Relaxed point defects in CdAlSbS (Cc)

Each is one defect in a periodic cell, named by the atoms that it adds and removes. Nearby atoms may have rearranged, and its site needn't be the most stable one. Unless it was free, the lattice is the bulk crystal's, which may come from another functional.

One S vacancy (Al12Cd12S11Sb12, charge +2), relaxed in r2SCAN+rVV10:
47
Lattice="-4.0793 -8.5265 5.8233 4.0793 -8.5265 -5.8233 8.65 -4.2633 5.9392" pbc="T T T"
Sb 4.426 -9.644 -4.274
Al 6.592 -9.459 -2.831
Al 1.88 -5.246 -2.456
S 2.217 -11.805 -1.583
Sb 6.602 -11.631 -1.41
S 6.427 -7.741 -1.262
Sb 2.396 -7.459 -1.329
S 2.025 -3.293 -1.327
Al 8.734 -11.895 0.061
Cd 4.3 -11.576 0.058
Al 4.564 -7.631 0.127
Cd -0.015 -7.407 0.076
Al 0.189 -3.273 0.108
Sb 4.535 -13.944 1.417
S 8.516 -13.695 1.499
Sb 0.293 -9.766 1.527
Sb 8.892 -9.727 1.523
Sb 4.518 -5.465 1.527
S 0.071 -5.156 1.458
S 4.359 -9.438 1.564
Al -1.786 -5.149 2.835
Cd 6.507 -18.259 2.911
Cd 10.669 -13.834 2.909
Al 6.66 -13.685 2.919
Al 2.497 -9.478 2.934
Al 6.674 -5.21 2.948
Cd 6.564 -9.66 3.042
Cd -2.067 -9.609 2.958
Cd 2.213 -5.443 3.003
Cd 2.612 -14.055 3.316
Sb 6.691 -15.902 4.331
S 6.515 -11.915 4.433
S 2.229 -7.681 4.398
Sb -1.684 -7.251 4.37
S 6.446 -3.385 4.382
Sb 2.459 -11.599 4.452
Sb 6.771 -7.319 4.467
Al 8.969 -15.634 5.468
Cd 8.664 -20.494 5.639
Cd 4.41 -7.381 5.84
Al 4.665 -11.839 5.865
Cd 0.163 -11.673 5.937
Al 0.426 -7.634 5.868
Cd 4.554 -15.856 6.052
Sb 4.739 -9.68 7.309
S 0.219 -9.426 7.325
S 4.461 -13.63 7.363

One S vacancy (Al12Cd12S11Sb12, charge -2), relaxed in r2SCAN+rVV10:
47
Lattice="-4.0793 -8.5265 5.8233 4.0793 -8.5265 -5.8233 8.65 -4.2633 5.9392" pbc="T T T"
Sb 4.368 -9.276 -4.537
Al 6.432 -9.349 -2.876
Al 2.714 -5.261 -2.638
S 2.171 -11.869 -1.657
Sb 6.571 -11.517 -1.378
S 6.339 -7.616 -1.329
S 2.098 -3.372 -1.281
Sb 2.263 -7.458 -1.231
Al 0.329 -12.308 -0.243
Al 8.783 -11.8 0.048
Cd 0.257 -15.025 0.115
Cd 4.244 -11.75 0.086
Al 4.512 -7.707 0.097
Al 0.251 -3.136 0.084
Cd -0.036 -7.656 0.216
Sb 0.345 -10.152 1.447
S 0.138 -5.064 1.427
S 8.413 -13.648 1.467
Sb 4.578 -5.474 1.49
Sb 9.178 -9.738 1.648
S 4.393 -9.475 1.606
Sb 4.16 -14.006 1.667
Cd 1.322 -13.753 2.826
Al -1.69 -5.21 2.824
Cd 10.733 -13.835 2.941
Al 6.518 -13.708 2.902
Cd -1.949 -9.801 2.932
Cd 6.473 -18.207 2.997
Cd 6.748 -9.665 3.02
Al 2.466 -9.515 2.962
Cd 2.295 -5.347 3.005
Al 6.714 -5.167 2.974
Sb -1.701 -7.405 4.255
Sb 6.776 -15.839 4.373
S 6.521 -11.937 4.444
Sb 2.556 -11.68 4.388
S 2.231 -7.64 4.397
S 6.532 -3.377 4.433
Sb 6.786 -7.314 4.469
Cd 4.498 -16.029 5.916
Al 4.673 -11.905 5.883
Cd 0.267 -11.609 5.912
Al 0.361 -7.554 5.857
Cd 4.428 -7.408 5.887
Sb 4.747 -9.736 7.346
S 0.17 -9.383 7.342
S 4.492 -13.723 7.353

One Sb vacancy (Al12Cd12S12Sb11, charge +3), loosely relaxed in r2SCAN+rVV10:
47
Lattice="-4.0793 -8.5265 5.8233 4.0793 -8.5265 -5.8233 8.65 -4.2633 5.9392" pbc="T T T"
Sb 4.421 -9.591 -4.324
Al 6.584 -9.487 -2.846
S 2.153 -11.959 -1.446
Sb 6.621 -11.63 -1.404
S 6.346 -7.624 -1.439
S 2.113 -3.342 -1.42
Al 0.276 -11.885 -0.084
Al 8.774 -11.898 0.041
Al 0.222 -3.246 -0.001
Cd 4.331 -11.719 0.057
Al 5.062 -7.66 0.403
Sb 0.443 -9.722 1.376
S 0.086 -5.117 1.418
Sb 4.534 -14.018 1.511
S 0.048 -13.637 1.464
S 4.342 -9.475 1.514
Sb 4.481 -5.424 1.492
S 8.505 -13.655 1.574
Sb 8.713 -9.786 1.611
Cd 10.667 -14.397 2.696
Cd -1.956 -9.64 2.849
Al -1.762 -5.238 2.897
Cd 6.486 -18.217 2.983
Cd 2.247 -13.877 2.98
Al 6.651 -13.744 3.001
Al 2.499 -9.392 2.984
Cd 2.191 -5.438 3.022
Al 6.682 -5.168 2.959
Cd 6.448 -9.656 3.19
Sb 6.759 -15.902 4.442
Sb 2.52 -11.566 4.395
S 2.255 -7.622 4.441
Sb -1.704 -7.377 4.367
S 6.505 -3.369 4.435
S 6.444 -11.926 4.453
Sb 6.724 -7.272 4.486
Cd 8.667 -20.132 5.87
Cd 4.477 -15.924 5.943
Al 4.607 -11.868 5.914
Cd 0.252 -11.607 5.854
Al 0.412 -7.641 5.882
Cd 4.396 -7.392 5.935
Cd 8.294 -11.646 6.215
S 0.227 -9.447 7.337
S 4.451 -13.692 7.358
Sb 4.742 -9.713 7.372
Al 6.771 -17.397 8.476

One Sb vacancy (Al12Cd12S12Sb11, charge -3), relaxed in r2SCAN+rVV10:
47
Lattice="-4.0793 -8.5265 5.8233 4.0793 -8.5265 -5.8233 8.65 -4.2633 5.9392" pbc="T T T"
Sb 4.144 -9.56 -4.207
Al 6.47 -9.326 -2.969
Al 2.192 -5.568 -2.135
Cd 2.909 -9.294 -1.584
S 2.161 -11.928 -1.464
Sb 6.604 -11.469 -1.419
S 1.979 -3.33 -1.324
Al 4.099 -7.009 -0.987
Cd 0.7 -7.208 -0.489
Al 0.32 -11.877 -0.066
Al 8.718 -11.876 0.112
Al 0.155 -3.198 0.112
Cd 4.361 -11.564 0.2
Sb 0.413 -9.563 1.235
S 0.025 -13.626 1.33
Sb 4.531 -14.002 1.446
Sb 4.39 -5.679 1.375
S 8.514 -13.678 1.528
S 0.061 -5.077 1.487
Sb 9.004 -9.835 1.741
S 4.339 -9.496 1.723
Cd 2.137 -13.853 2.803
Cd -1.882 -9.753 2.783
Al 6.672 -13.764 2.925
Al 2.46 -9.549 2.945
Al 6.587 -5.312 2.862
Al -1.775 -5.184 2.876
Cd 6.499 -18.25 2.992
Cd 6.524 -9.812 3.016
Cd 2.219 -5.327 3.027
S 2.321 -16.07 4.322
Sb -1.785 -7.413 4.289
S 6.41 -3.481 4.349
Sb 6.77 -15.912 4.423
S 2.221 -7.674 4.405
Sb 6.73 -7.4 4.428
S 6.49 -12.039 4.463
Sb 2.385 -11.665 4.471
Al 4.628 -11.941 5.825
Al 0.365 -7.611 5.785
Cd 8.65 -20.105 5.938
Cd 4.419 -7.353 5.929
Cd 4.494 -16.091 5.979
Cd 0.093 -11.726 6.018
S 4.415 -13.745 7.325
Sb 4.725 -9.757 7.303
S 0.194 -9.392 7.29

One Sb vacancy (Al12Cd12S12Sb11, charge +1), relaxed in r2SCAN+rVV10:
47
Lattice="-4.0793 -8.5265 5.8233 4.0793 -8.5265 -5.8233 8.65 -4.2633 5.9392" pbc="T T T"
Sb 4.413 -9.659 -4.307
Al 6.58 -9.36 -2.807
Al 2.637 -5.587 -2.416
S 2.106 -12.026 -1.4
S 6.376 -7.56 -1.356
S 2.156 -3.477 -1.373
Sb 6.663 -11.503 -1.326
Al 4.265 -7.134 -0.433
Cd 0.018 -15.874 0.013
Al 0.219 -11.976 0.018
Al 0.275 -3.323 -0.013
Cd 4.317 -11.441 0.104
Al 8.795 -11.879 0.166
S 4.186 -9.07 1.218
Sb 4.582 -13.863 1.425
Sb 0.388 -9.745 1.382
Sb 4.529 -5.308 1.442
S 0.076 -5.169 1.441
S 8.491 -13.757 1.572
S 0.081 -13.742 1.57
Sb 9.05 -9.951 1.903
Cd 10.65 -14.453 2.738
Cd 6.435 -9.531 2.761
Al 2.535 -9.323 2.84
Cd -1.968 -9.807 2.884
Al -1.796 -5.292 2.905
Al 6.688 -5.18 2.948
Cd 6.489 -18.217 3.033
Cd 2.337 -13.908 2.961
Al 6.641 -13.747 3.023
Cd 2.279 -5.284 3.004
Sb 2.504 -11.503 4.323
Sb -1.748 -7.462 4.346
S 6.418 -11.86 4.377
S 2.25 -7.564 4.36
Sb 6.761 -7.332 4.427
Sb 6.71 -15.906 4.512
S 6.497 -3.396 4.465
Al 0.413 -7.526 5.828
Cd 4.411 -7.457 5.85
Al 4.593 -11.897 5.855
Cd 0.254 -11.456 5.914
Cd 8.297 -11.691 6.12
Cd 4.535 -16.14 6.184
S 4.458 -13.713 7.342
Sb 4.711 -9.75 7.354
S 0.23 -9.28 7.359

One Sb vacancy (Al12Cd12S12Sb11, charge -1), relaxed in r2SCAN+rVV10:
47
Lattice="-4.0793 -8.5265 5.8233 4.0793 -8.5265 -5.8233 8.65 -4.2633 5.9392" pbc="T T T"
Sb 4.206 -9.536 -4.297
Al 6.492 -9.393 -2.972
Al 2.035 -5.237 -2.66
Cd 3.055 -9.529 -1.779
Sb 6.52 -11.563 -1.468
S 1.963 -3.21 -1.491
S 6.336 -7.652 -1.41
S 2.094 -11.984 -1.34
Cd 1.55 -7.158 -0.752
Al 4.446 -8.018 -0.043
Al 0.148 -3.205 0.046
Al 8.634 -11.907 0.067
Al 0.238 -11.796 0.081
Cd 4.328 -11.768 0.195
Sb 0.474 -9.334 1.091
Sb 4.366 -5.682 1.314
S 0.04 -5.082 1.39
Sb 8.742 -9.732 1.528
Sb 4.503 -14.11 1.585
S 8.51 -13.635 1.566
S -0.122 -13.599 1.652
S 4.421 -9.558 1.73
Al -1.769 -5.147 2.85
Al 2.415 -9.437 2.902
Cd 2.155 -5.383 2.943
Al 6.551 -5.291 2.859
Cd 6.484 -18.254 2.995
Cd 2.14 -13.901 2.984
Al 6.692 -13.756 2.988
Cd 6.583 -9.824 3.229
Sb 2.411 -11.567 4.418
S 2.195 -7.633 4.407
Sb 6.681 -7.351 4.444
Sb -1.824 -7.318 4.357
S 6.352 -3.469 4.356
Sb 6.778 -15.933 4.462
S 6.511 -12.045 4.518
Al 4.629 -11.85 5.816
Cd 0.072 -11.761 5.836
Al 0.344 -7.651 5.821
Cd 8.553 -20.024 5.949
Cd 4.45 -15.913 5.916
Cd 4.379 -7.301 5.969
S 4.367 -13.657 7.302
Sb 4.709 -9.698 7.321
S 0.192 -9.481 7.277
Cd 6.758 -13.745 8.586

One Sb vacancy (Al12Cd12S12Sb11, charge +2, atomic moments summing to 0.4 μB), loosely relaxed in r2SCAN+rVV10:
47
Lattice="-4.0793 -8.5265 5.8233 4.0793 -8.5265 -5.8233 8.65 -4.2633 5.9392" pbc="T T T"
Sb 4.352 -9.527 -4.251
Al 6.564 -9.467 -2.846
S 2.126 -12.072 -1.476
S 6.362 -7.604 -1.459
Sb 6.633 -11.634 -1.424
S 2.147 -3.566 -1.114
Cd 0.061 -15.834 -0.074
Al 0.281 -11.87 -0.083
Cd 4.319 -11.75 0.005
Al 8.757 -11.863 0.091
Al 0.25 -3.234 0.119
Al 5.116 -7.696 0.41
Sb 0.616 -9.57 1.155
S -0.008 -13.591 1.435
Sb 4.477 -14.05 1.473
S 4.422 -9.518 1.519
Sb 4.539 -5.475 1.536
S 0.052 -5.142 1.469
S 8.477 -13.649 1.608
Sb 8.777 -9.789 1.697
Cd -1.836 -9.901 2.624
Cd 10.621 -14.309 2.854
Cd 2.17 -13.848 2.912
Al 2.527 -9.359 2.934
Al -1.808 -5.371 2.903
Cd 6.479 -18.192 3.027
Al 6.586 -13.751 2.99
Cd 2.209 -5.451 2.994
Al 6.713 -5.163 3.01
Cd 6.497 -9.613 3.225
Sb -1.732 -7.615 4.239
Sb 2.474 -11.544 4.337
S 6.378 -11.923 4.432
S 2.266 -7.622 4.441
Sb 6.726 -15.875 4.485
S 6.489 -3.361 4.47
Sb 6.777 -7.247 4.562
Al 0.361 -7.675 5.826
Al 4.541 -11.858 5.891
Cd 0.298 -11.634 5.935
Cd 4.451 -15.961 6.021
Cd 8.388 -11.538 5.988
Cd 4.414 -7.384 5.951
S 4.398 -13.654 7.319
Sb 4.697 -9.723 7.366
S 0.218 -9.438 7.352
Al 6.737 -16.958 8.42

One Cd vacancy (Al12Cd11S12Sb12, charge -2), relaxed in r2SCAN+rVV10:
47
Lattice="-4.0793 -8.5265 5.8233 4.0793 -8.5265 -5.8233 8.65 -4.2633 5.9392" pbc="T T T"
Sb 4.441 -9.437 -4.689
Cd 2.267 -9.705 -3.043
Al 6.448 -9.476 -3.001
Al 2.348 -5.165 -2.953
Sb 2.343 -7.374 -1.521
S 2.073 -11.867 -1.435
Sb 6.57 -11.58 -1.429
S 6.322 -7.673 -1.445
S 2.086 -3.394 -1.439
Al 8.769 -11.876 0.001
Cd 4.258 -11.684 0.045
Al 4.473 -7.624 -0.018
Cd 0.08 -7.373 0.021
Al 0.246 -11.871 0.055
Al 0.274 -3.295 0.086
Sb 4.58 -14.003 1.505
S 0.077 -13.676 1.462
S 8.558 -13.67 1.514
Sb 0.261 -9.682 1.514
Sb 8.824 -9.727 1.513
S 4.289 -9.421 1.492
Sb 4.558 -5.489 1.482
S 0.058 -5.168 1.498
Cd 2.218 -13.937 2.927
Al 2.444 -9.453 2.944
Al 6.729 -13.724 2.971
Cd 6.514 -9.679 3.001
Cd 2.246 -5.411 2.983
Al -1.753 -5.285 3.046
Al 6.685 -5.196 2.999
Cd 6.509 -18.287 3.07
Cd -1.986 -9.508 3.124
Sb 6.778 -15.883 4.443
Sb 2.539 -11.616 4.419
S 2.242 -7.66 4.427
S 6.512 -11.922 4.462
Sb 6.781 -7.369 4.47
S 6.521 -3.439 4.45
Sb -2.037 -7.283 4.727
Al 0.326 -7.624 5.809
Cd 4.438 -15.91 5.898
Al 4.67 -11.866 5.93
Cd 0.196 -11.654 5.874
Cd 4.453 -7.415 5.933
S 0.252 -9.427 7.334
S 4.471 -13.684 7.383
Sb 4.762 -9.723 7.419

One Cd vacancy (Al12Cd11S12Sb12, charge -1, atomic moments summing to 0.4 μB), relaxed in r2SCAN+rVV10:
47
Lattice="-4.0793 -8.5265 5.8233 4.0793 -8.5265 -5.8233 8.65 -4.2633 5.9392" pbc="T T T"
Sb 4.538 -9.397 -4.694
Cd 2.197 -9.582 -3.114
Al 6.537 -9.425 -2.965
Al 2.362 -5.179 -2.986
S 2.083 -11.843 -1.474
Sb 2.357 -7.353 -1.496
Sb 6.553 -11.561 -1.447
S 6.339 -7.639 -1.436
S 2.096 -3.427 -1.437
Al 8.755 -11.859 -0.016
Al 0.247 -11.838 0.035
Al 4.495 -7.633 0
Cd 0.067 -7.32 0.035
Al 0.271 -3.295 0.049
Cd 4.255 -11.672 0.051
S 0.09 -13.662 1.424
Sb 4.559 -14.002 1.496
S 8.533 -13.671 1.482
Sb 0.28 -9.652 1.497
Sb 8.825 -9.727 1.51
S 4.298 -9.424 1.503
Sb 4.551 -5.492 1.492
S 0 -5.119 1.57
Cd 2.205 -13.909 2.924
Al 6.713 -13.727 2.965
Cd 6.522 -9.698 3.002
Cd -2 -9.625 3.045
Al 2.45 -9.44 2.953
Cd 2.242 -5.401 2.981
Al 6.676 -5.202 3.003
Cd 6.536 -18.31 3.128
Al -1.863 -5.275 3.086
Sb 6.778 -15.879 4.438
Sb 2.539 -11.604 4.417
S 2.222 -7.645 4.436
S 6.515 -11.93 4.461
Sb 6.774 -7.38 4.465
S 6.535 -3.465 4.482
Sb -2.045 -7.463 4.748
Cd 4.449 -15.912 5.9
Al 4.672 -11.894 5.917
Cd 0.209 -11.67 5.876
Al 0.352 -7.66 5.865
Cd 4.448 -7.425 5.933
S 4.46 -13.7 7.381
Sb 4.733 -9.751 7.406
S 0.304 -9.451 7.367

One Al vacancy (Al11Cd12S12Sb12, charge -3), relaxed in r2SCAN+rVV10:
47
Lattice="-4.0793 -8.5265 5.8233 4.0793 -8.5265 -5.8233 8.65 -4.2633 5.9392" pbc="T T T"
Sb 4.292 -9.632 -4.306
Al 6.484 -9.417 -2.893
Cd 2.054 -9.469 -2.674
Sb 2.392 -6.959 -1.659
S 2.122 -11.886 -1.51
Sb 6.61 -11.588 -1.418
S 6.314 -7.644 -1.403
S 2.034 -3.348 -1.336
Al 4.342 -7.664 -0.059
Cd 0.233 -7.42 -0.077
Cd 0.068 -15.84 0.014
Al 0.314 -11.925 -0.026
Cd 4.285 -11.672 0.045
Al 0.269 -3.233 0.025
Al 8.711 -11.743 0.172
S 0.079 -13.666 1.338
Sb 0.306 -9.726 1.442
Sb 4.524 -13.984 1.54
S 8.52 -13.669 1.549
S 4.286 -9.446 1.51
Sb 4.583 -5.497 1.457
S 0.063 -5.106 1.461
Sb 9.147 -9.77 1.809
Cd 6.619 -9.688 2.821
Cd 2.092 -13.92 2.892
Al 2.44 -9.493 2.947
Cd 2.274 -5.39 2.935
Al -1.762 -5.187 2.877
Al 6.694 -13.722 3
Cd -1.981 -9.809 3.001
Al 6.686 -5.196 2.992
Cd 6.494 -18.174 3.063
Sb -1.71 -7.372 4.308
Sb 2.483 -11.639 4.445
S 2.254 -7.655 4.417
Sb 6.767 -7.382 4.424
Sb 6.737 -15.847 4.519
S 6.503 -11.913 4.465
S 6.47 -3.384 4.458
Al 4.664 -11.91 5.897
Cd 0.086 -11.671 5.853
Al 0.396 -7.594 5.851
Cd 4.471 -7.365 5.914
Cd 4.399 -16.146 6.046
S 0.209 -9.401 7.336
S 4.467 -13.706 7.378
Sb 4.713 -9.723 7.358

One Al vacancy (Al11Cd12S12Sb12, charge -2, atomic moments summing to 0.5 μB), relaxed in r2SCAN+rVV10:
47
Lattice="-4.0793 -8.5265 5.8233 4.0793 -8.5265 -5.8233 8.65 -4.2633 5.9392" pbc="T T T"
Sb 4.315 -9.621 -4.275
Al 6.513 -9.39 -2.867
Cd 2.014 -9.537 -2.738
Sb 2.189 -7.019 -1.665
S 2.127 -11.891 -1.492
Sb 6.648 -11.54 -1.37
S 6.359 -7.608 -1.363
S 2.035 -3.356 -1.337
Al 4.37 -7.523 -0.121
Cd 0.086 -15.838 0.03
Al 0.32 -11.943 -0.009
Cd 4.296 -11.63 0.049
Cd 0.056 -7.385 -0.004
Al 0.276 -3.219 0.037
Al 8.765 -11.856 0.175
S 0.06 -13.673 1.375
Sb 0.32 -9.726 1.429
S 4.282 -9.342 1.425
Sb 4.529 -13.963 1.515
S 8.504 -13.754 1.539
Sb 4.542 -5.422 1.458
S 0.068 -5.089 1.487
Sb 9.209 -9.884 1.834
Cd 6.63 -9.692 2.819
Cd 2.12 -13.887 2.875
Al 2.465 -9.447 2.912
Al -1.765 -5.193 2.892
Cd 6.488 -18.232 3.043
Al 6.672 -13.752 3.002
Cd -1.964 -9.814 3.005
Cd 2.263 -5.348 2.983
Al 6.682 -5.231 2.975
Sb -1.712 -7.382 4.31
S 6.469 -11.932 4.448
Sb 2.484 -11.601 4.415
S 2.25 -7.63 4.398
Sb 6.772 -7.401 4.426
Sb 6.763 -15.903 4.495
S 6.492 -3.43 4.456
Cd 0.096 -11.607 5.83
Al 0.397 -7.584 5.843
Al 4.639 -11.92 5.891
Cd 4.454 -7.431 5.882
Cd 4.515 -16.115 6.104
S 0.214 -9.376 7.341
S 4.469 -13.723 7.378
Sb 4.718 -9.751 7.364

One interstitial S atom (Al12Cd12S13Sb12, charge -2), loosely relaxed in r2SCAN+rVV10:
49
Lattice="-4.0793 -8.5265 5.8233 4.0793 -8.5265 -5.8233 8.65 -4.2633 5.9392" pbc="T T T"
Sb 4.394 -9.716 -4.293
Al 2.289 -5.164 -2.94
Cd 2.064 -9.728 -2.817
Al 6.526 -9.488 -2.784
Sb 2.322 -7.317 -1.484
S 2.149 -11.958 -1.378
S 6.34 -7.637 -1.385
S 2.039 -3.375 -1.45
Sb 6.557 -11.627 -1.273
Cd 0.079 -15.94 0.02
Al 0.244 -11.9 -0.004
Al 4.457 -7.525 -0.016
Al 0.249 -3.34 0.045
Al 8.743 -11.876 0.147
Cd 4.332 -11.742 0.378
Cd 0.354 -7.429 0.4
Sb 8.893 -9.616 1.433
S 4.262 -9.281 1.426
Sb 4.623 -14.244 1.529
S 0.082 -13.718 1.483
Sb 4.505 -5.475 1.591
S 0.09 -5.104 1.571
S 8.517 -13.624 1.669
Sb 0.53 -9.898 1.674
Cd 6.531 -18.383 2.948
Cd 2.308 -13.884 2.942
Cd 6.634 -9.363 2.896
Al -1.815 -5.194 2.934
Al 6.698 -5.251 3.03
Al 2.649 -9.605 3.092
Cd 2.25 -5.459 3.142
Al 6.663 -13.526 3.234
S 5.531 -11.54 3.24
Sb 6.828 -16.012 4.289
Sb -1.735 -7.434 4.291
S 2.265 -7.75 4.487
S 6.495 -3.445 4.511
Sb 2.497 -11.71 4.63
Sb 6.681 -7.291 4.631
S 6.922 -12.968 5.536
Al 4.989 -11.841 5.539
Cd 4.547 -15.791 5.825
Al 0.349 -7.781 5.844
Cd 0.09 -11.732 5.9
Cd 4.348 -7.363 6.134
Sb 4.774 -9.828 7.287
S 4.369 -13.719 7.414
S 0.166 -9.548 7.364
Cd 6.619 -13.963 8.655

One interstitial S atom (Al12Cd12S13Sb12, charge -1, atomic moments summing to 0.6 μB), loosely relaxed in r2SCAN+rVV10:
49
Lattice="-4.0793 -8.5265 5.8233 4.0793 -8.5265 -5.8233 8.65 -4.2633 5.9392" pbc="T T T"
Sb 4.389 -9.685 -4.289
Al 2.294 -5.198 -2.912
Cd 2.054 -9.762 -2.827
Al 6.534 -9.471 -2.796
Sb 2.408 -7.374 -1.472
S 2.128 -11.97 -1.378
S 6.375 -7.633 -1.38
S 2.012 -3.394 -1.446
Sb 6.573 -11.592 -1.269
Cd 0.057 -15.925 0.02
Al 0.22 -11.954 -0.03
Al 4.524 -7.577 0.017
Al 0.223 -3.295 0.048
Al 8.758 -11.88 0.136
Cd 4.308 -11.776 0.31
Cd 0.457 -7.238 0.39
Sb 4.628 -14.238 1.515
S 0.078 -13.722 1.497
Sb 8.865 -9.669 1.505
S 4.285 -9.351 1.456
Sb 4.512 -5.469 1.549
S 8.532 -13.652 1.64
Sb 0.4 -9.902 1.609
S 0.098 -5.029 1.616
Cd 6.505 -18.352 2.918
Al -1.831 -5.205 2.931
Cd 2.326 -13.869 2.963
Al 2.592 -9.528 3.04
Cd 6.603 -9.481 2.991
Al 6.692 -5.206 2.981
Al 6.712 -13.59 3.186
Cd 2.295 -5.407 3.15
S 5.488 -11.666 3.394
Sb 6.796 -16.003 4.307
Sb -1.753 -7.433 4.296
S 2.24 -7.712 4.453
S 6.498 -3.419 4.484
Sb 2.449 -11.642 4.595
Sb 6.694 -7.274 4.568
S 7.128 -12.836 5.542
Al 4.979 -11.93 5.688
Al 0.339 -7.772 5.831
Cd 4.535 -15.875 5.858
Cd 0.06 -11.716 5.872
Cd 4.367 -7.377 6.06
S 4.39 -13.704 7.337
Sb 4.762 -9.815 7.283
S 0.16 -9.541 7.347
Cd 6.554 -13.993 8.752

One interstitial Sb atom (Al12Cd12S12Sb13, charge +1), loosely relaxed in r2SCAN+rVV10:
49
Lattice="-4.0793 -8.5265 5.8233 4.0793 -8.5265 -5.8233 8.65 -4.2633 5.9392" pbc="T T T"
Sb 4.532 -9.804 -4.342
Al 2.292 -5.364 -3.052
Cd 2.08 -9.854 -2.898
Al 6.666 -9.338 -2.817
S 1.825 -3.563 -1.712
S 2.242 -12.044 -1.455
Sb 6.684 -11.605 -1.521
Sb 2.42 -7.488 -1.544
S 6.365 -7.625 -1.303
Al 8.752 -12.016 0.029
Al 0.378 -11.935 -0.029
Cd 4.436 -11.383 0.033
Al 4.494 -7.682 0.01
Cd 0.155 -7.522 -0.005
Al 0.219 -3.492 -0.035
Cd 0.056 -15.992 0.054
S 0.115 -13.757 1.436
Sb 8.8 -9.855 1.444
S 0.168 -5.29 1.432
S 8.567 -13.792 1.538
Sb 4.55 -13.646 1.527
Sb 0.434 -9.811 1.49
Sb 4.676 -5.583 1.511
S 4.33 -9.321 1.64
S 4.447 -17.015 2.031
Cd 2.325 -5.419 2.926
Al -1.659 -5.299 2.867
Cd 6.626 -18.433 3.039
Cd 2.23 -14.047 2.956
Al 6.728 -13.825 2.994
Al 6.798 -5.355 3.039
Cd 6.605 -9.774 3.059
Al 2.468 -9.434 3.072
Sb 6.891 -16.013 4.435
Sb 2.649 -11.714 4.427
Sb -1.722 -7.499 4.356
S 6.637 -12.02 4.475
S 2.227 -7.587 4.479
Sb 6.698 -7.466 4.532
S 6.577 -3.57 4.52
Cd -1.18 -10.238 5.689
Cd 4.563 -16.008 5.885
Al 4.819 -11.943 5.894
Al 0.388 -7.301 5.923
Cd 4.376 -7.476 5.969
Sb 1.05 -11.429 6.706
S 4.488 -13.771 7.325
Sb 4.851 -9.795 7.373
Cd 6.66 -14.079 8.661

One interstitial Sb atom (Al12Cd12S12Sb13, charge +3), loosely relaxed in r2SCAN+rVV10:
49
Lattice="-4.0793 -8.5265 5.8233 4.0793 -8.5265 -5.8233 8.65 -4.2633 5.9392" pbc="T T T"
Sb 4.514 -9.713 -4.349
Al 2.187 -5.184 -3.067
Cd 2.202 -9.645 -2.904
Al 6.619 -9.439 -2.85
S 1.999 -3.404 -1.579
S 2.128 -11.874 -1.485
Sb 6.67 -11.617 -1.424
Sb 2.45 -7.27 -1.429
S 6.38 -7.665 -1.347
Al 0.379 -11.838 0.03
Cd 4.306 -11.58 -0.015
Cd 0.112 -7.364 0.028
Al 0.28 -3.331 0.014
Cd 0.13 -15.902 0.097
Al 8.774 -11.929 0.088
Al 4.551 -7.761 0.075
S 0.036 -5.155 1.432
S 0.06 -13.652 1.458
Sb 8.712 -9.75 1.476
Sb 0.39 -9.683 1.475
Sb 4.563 -13.801 1.569
S 8.612 -13.665 1.621
S 4.288 -9.474 1.606
S 4.459 -17.526 1.69
Sb 4.668 -5.723 1.758
Cd 2.205 -14.099 2.914
Cd 2.138 -5.342 2.943
Al -1.8 -5.168 2.897
Al 6.753 -13.643 3.009
Cd -1.884 -9.644 2.966
Al 2.429 -9.345 3.015
Cd 6.494 -9.659 3.054
Al 6.908 -5.172 3.133
Cd 6.746 -18.06 3.385
Sb 2.55 -11.656 4.443
Sb -1.72 -7.301 4.359
S 6.57 -11.857 4.5
S 2.271 -7.544 4.456
Sb 6.757 -7.36 4.524
Sb 6.842 -15.681 4.617
S 6.6 -3.385 4.58
Cd 0.021 -13.156 5.044
Al 0.407 -7.38 5.839
Al 4.783 -11.913 5.943
Cd 4.413 -7.268 5.946
Cd 4.466 -15.908 5.953
Sb 1.445 -11.352 7.076
Sb 4.699 -9.656 7.289
S 4.561 -13.687 7.418

One interstitial Sb atom (Al12Cd12S12Sb13, charge -1), loosely relaxed in r2SCAN+rVV10:
49
Lattice="-4.0793 -8.5265 5.8233 4.0793 -8.5265 -5.8233 8.65 -4.2633 5.9392" pbc="T T T"
Sb 4.563 -9.664 -4.533
Al 6.527 -9.533 -2.835
Al 2.025 -5.119 -2.633
S 2.234 -11.493 -1.943
Sb 6.437 -11.675 -1.353
Sb 2.225 -7.39 -1.326
S 1.976 -3.268 -1.338
S 6.438 -7.936 -1.133
Al 0.478 -11.447 -0.425
Al 4.447 -7.695 0.037
Al 8.618 -11.847 0.059
Cd 4.039 -11.722 0.093
Al 0.159 -3.345 0.084
S 1.551 -12.971 0.664
S 8.544 -13.669 1.493
Sb 0.174 -9.676 1.467
S 4.187 -9.474 1.527
Sb 4.475 -5.514 1.468
S 0.059 -5.152 1.482
Sb 4.686 -14.01 1.551
Sb 8.693 -9.769 1.656
Sb 0.112 -14.359 2.061
Cd 10.857 -13.536 2.647
Al 2.334 -9.506 2.926
Al -1.768 -5.042 2.908
Cd 6.476 -18.185 2.97
Al 6.767 -13.738 3.016
Cd 6.329 -9.685 3.028
Cd -2.077 -9.569 3.007
Cd 2.233 -5.483 3.044
Al 6.594 -5.235 2.962
Cd 2.589 -14.226 3.344
Sb 2.492 -11.651 4.413
S 2.172 -7.725 4.439
Sb -1.759 -7.21 4.383
S 6.331 -3.395 4.369
Sb 6.766 -15.898 4.471
S 6.445 -11.923 4.472
Sb 6.695 -7.353 4.481
Cd 8.512 -20.196 5.736
Al 4.604 -11.832 5.918
Cd 0.169 -11.689 5.865
Al 0.345 -7.618 5.916
Cd 4.353 -7.415 5.91
Cd 4.592 -15.922 6.141
Cd 8.529 -11.613 6.063
S 4.397 -13.637 7.408
Sb 4.74 -9.702 7.391
S 0.206 -9.464 7.35
